Relaxed structures: KCN

In KCN, every K atom was replaced by Li, Rb or Cs. Each began in the structure of KCN, and the atoms and the lattice relaxed within its symmetry.

KCN (Pmmn), relaxed in PBEsol (VASP):
{"group": "Pmmn", "origin": 2, "cell": {"a": 4.156, "b": 6.074, "c": 5.276}, "sites": [["C", "2b", 0.25, 0.75, 0.3609], ["K", "2a", 0.25, 0.25, 0.2271], ["N", "2b", 0.25, 0.75, 0.1373]]}

KCN (Pmmn), relaxed in LDA (our DFT code):
{"group": "Pmmn", "origin": 2, "cell": {"a": 4.008, "b": 5.855, "c": 5.185}, "sites": [["C", "2b", 0.25, 0.75, 0.3662], ["K", "2a", 0.25, 0.25, 0.223], ["N", "2b", 0.25, 0.75, 0.1407]]}

KCN (Pmmn), relaxed in vdW-DF3-opt1 (Quantum ESPRESSO):
{"group": "Pmmn", "origin": 2, "cell": {"a": 4.085, "b": 5.974, "c": 5.271}, "sites": [["C", "2b", 0.25, 0.75, 0.3652], ["K", "2a", 0.25, 0.25, 0.2229], ["N", "2b", 0.25, 0.75, 0.1416]]}

LiCN (Pmmn), unstable to distortion according to a learned potential, relaxed in PBEsol (VASP):
{"group": "Pmmn", "origin": 2, "cell": {"a": 3.15, "b": 4.892, "c": 4.446}, "sites": [["C", "2b", 0.25, 0.75, 0.3935], ["Li", "2a", 0.25, 0.25, 0.2], ["N", "2b", 0.25, 0.75, 0.1283]]}

LiCN (Pmmn), unstable to distortion according to a learned potential, relaxed in LDA (our DFT code):
{"group": "Pmmn", "origin": 2, "cell": {"a": 3.077, "b": 4.732, "c": 4.383}, "sites": [["C", "2b", 0.25, 0.75, 0.3955], ["Li", "2a", 0.25, 0.25, 0.1984], ["N", "2b", 0.25, 0.75, 0.1288]]}

LiCN (Pmmn), unstable to distortion according to a learned potential, relaxed in r2SCAN (our DFT code):
{"group": "Pmmn", "origin": 2, "cell": {"a": 3.19, "b": 5.01, "c": 4.463}, "sites": [["C", "2b", 0.25, 0.75, 0.3891], ["Li", "2a", 0.25, 0.25, 0.1977], ["N", "2b", 0.25, 0.75, 0.1275]]}

LiCN (Pmmn), unstable to distortion according to a learned potential, relaxed in HSE06 (our DFT code):
{"group": "Pmmn", "origin": 2, "cell": {"a": 3.192, "b": 5.102, "c": 4.45}, "sites": [["C", "2b", 0.25, 0.75, 0.3881], ["Li", "2a", 0.25, 0.25, 0.1964], ["N", "2b", 0.25, 0.75, 0.1266]]}

RbCN (Pmmn), relaxed in LDA (our DFT code):
{"group": "Pmmn", "origin": 2, "cell": {"a": 4.269, "b": 6.174, "c": 5.362}, "sites": [["C", "2b", 0.25, 0.75, 0.359], ["N", "2b", 0.25, 0.75, 0.1409], ["Rb", "2a", 0.25, 0.25, 0.227]]}

CsCN (Pmmn), relaxed in LDA (our DFT code):
{"group": "Pmmn", "origin": 2, "cell": {"a": 4.577, "b": 6.569, "c": 5.575}, "sites": [["C", "2b", 0.25, 0.75, 0.3512], ["Cs", "2a", 0.25, 0.25, 0.231], ["N", "2b", 0.25, 0.75, 0.1413]]}

CsCN (Pmmn), relaxed in vdW-DF3-opt1 (Quantum ESPRESSO):
{"group": "Pmmn", "origin": 2, "cell": {"a": 4.647, "b": 6.678, "c": 5.673}, "sites": [["C", "2b", 0.25, 0.75, 0.3546], ["Cs", "2a", 0.25, 0.25, 0.2272], ["N", "2b", 0.25, 0.75, 0.1467]]}

RbCN (Pmmn), held on the lattice of KCN, relaxed in PBEsol (VASP):
{"group": "Pmmn", "origin": 2, "cell": {"a": 4.156, "b": 6.074, "c": 5.276}, "sites": [["C", "2b", 0.25, 0.75, 0.3708], ["N", "2b", 0.25, 0.75, 0.1475], ["Rb", "2a", 0.25, 0.25, 0.2223]]}

RbCN (Pmmn), held on the lattice of KCN, relaxed in LDA (our DFT code):
{"group": "Pmmn", "origin": 2, "cell": {"a": 4.008, "b": 5.856, "c": 5.184}, "sites": [["C", "2b", 0.25, 0.75, 0.3933], ["N", "2b", 0.25, 0.75, 0.1683], ["Rb", "2a", 0.25, 0.25, 0.2029]]}
